Relaxed structures from a DFT study of the aqueous oxidation of the Si-Ge bond of Si(GeH3)3-GeH3 (a cluster model of SiGe) by HO2⁻; 3 further explicit waters, multistep oxidation

They can include metastable forms and fragments. Learned potentials proposed many of the starting structures.

The reactants' complex (4 Ge, 19 H, 5 O and 1 Si atoms, charge -1, singlet), relaxed in B3LYP-D4 in a continuum of water:
29
pbc="F F F"
Ge -2.958 -0.695 1.519
Si -1.265 0.899 0.963
Ge 0.831 0.225 1.895
Ge -1.2 1.185 -1.41
Ge -1.856 2.997 1.948
O 1.615 -1.221 -1.584
O 1.401 -1.221 -3.031
O 3.019 0.983 -1.26
O 3.628 -2.892 -1.276
O -0.179 -2.948 -0.712
H -4.336 -0.225 1.004
H -3.054 -0.884 3.048
H -2.664 -2.073 0.887
H 1.328 -1.122 1.342
H 1.909 1.296 1.618
H 0.686 0.095 3.428
H -1.209 -0.168 -2.152
H 0.046 1.977 -1.853
H -2.453 1.969 -1.862
H -0.802 4.076 1.621
H -1.953 2.876 3.485
H -3.222 3.487 1.419
H 0.54 -0.776 -3.118
H 2.464 0.147 -1.351
H 2.792 1.33 -0.385
H 4.429 -2.378 -1.453
H 2.871 -2.239 -1.407
H 0.487 -2.26 -1.024
H -0.893 -2.44 -0.301

The products' complex (4 Ge, 19 H, 5 O and 1 Si atoms, charge -1, singlet), relaxed in B3LYP-D4 in a continuum of water:
29
pbc="F F F"
Ge -0.498 -0.439 2.826
Si 0.904 -0.206 0.884
Ge 0.711 -2.266 -0.348
Ge 3.169 -0.126 1.685
Ge -3.098 0.354 -0.792
O 0.514 1.087 -0.005
O -1.555 0.836 -1.615
O 1.858 1.138 -2.365
O -0.836 3.025 1.224
O -0.246 -0.403 -3.612
H -0.265 0.686 3.864
H -0.238 -1.778 3.559
H -2.004 -0.408 2.471
H -0.719 -2.516 -0.883
H 1.655 -2.306 -1.576
H 1.076 -3.487 0.531
H 3.436 1.125 2.558
H 3.52 -1.359 2.552
H 4.198 -0.084 0.528
H -2.937 -1.062 -0.213
H -3.394 1.377 0.32
H -4.15 0.399 -1.911
H -0.785 0.936 -0.972
H 1.245 0.597 -2.902
H 1.409 1.17 -1.479
H -1.758 2.744 1.134
H -0.314 2.305 0.765
H -0.09 -1.32 -3.339
H -0.81 -0.017 -2.89

An intermediate (4 Ge, 19 H, 5 O and 1 Si atoms, charge -1, singlet), relaxed in B3LYP-D4 in a continuum of water:
29
pbc="F F F"
Ge 1.664 1.372 1.081
Si -0.172 -0.144 0.782
Ge -2.398 0.602 1.263
Ge 0.078 -0.824 3.28
Ge 0.178 -2.449 0.184
O -0.316 0.193 -1.083
O -0.594 1.599 -1.366
O 1.873 -0.456 -2.589
O -2.531 -0.965 -2.198
O 1.53 2.231 -3.021
H 2.821 0.669 1.835
H 2.279 1.966 -0.209
H 1.252 2.571 1.971
H -3.193 1.185 0.067
H -2.397 1.686 2.371
H -3.242 -0.572 1.819
H 0.18 0.358 4.308
H -1.068 -1.694 3.906
H 1.352 -1.667 3.641
H 0.042 -2.826 -1.311
H -0.823 -3.337 0.963
H 1.592 -2.898 0.63
H 0.18 1.865 -1.926
H 1.606 -1.054 -3.302
H 1.056 -0.326 -2.043
H -1.716 -0.57 -1.799
H -3.256 -0.51 -1.744
H 2.2 2.706 -2.505
H 1.822 1.288 -3.003
